Relaxed point defects in TiSnNi (F-43m)

Each is one defect in a periodic cell, named by the atoms that it adds and removes. Nearby atoms may have rearranged, and its site needn't be the most stable one. Unless it was free, the lattice is the bulk crystal's, which may come from another functional.

One interstitial O atom (Ni4OSn4Ti4), relaxed in r2SCAN with the lattice free:
13
Lattice="0.1206 -6.0054 0.0513 0 -5.9541 -5.9541 6.1728 -6.1253 0.1713" pbc="T T T"
Sn 3.172 -12.055 -5.823
Sn 0.126 -9.17 -5.755
Ni 4.697 -13.582 -4.396
Ni 1.73 -10.579 -4.347
Sn 5.904 -11.784 -3.142
Sn 3.172 -9.102 -2.87
Ti 3.007 -6.099 -2.873
Ti 6.141 -8.948 -2.649
O 0.159 -7.137 -1.835
Ni 4.697 -10.53 -1.344
Ni 1.863 -7.747 -1.225
Ti 6.141 -6.322 -0.023
Ti 3.287 -9.11 0.139
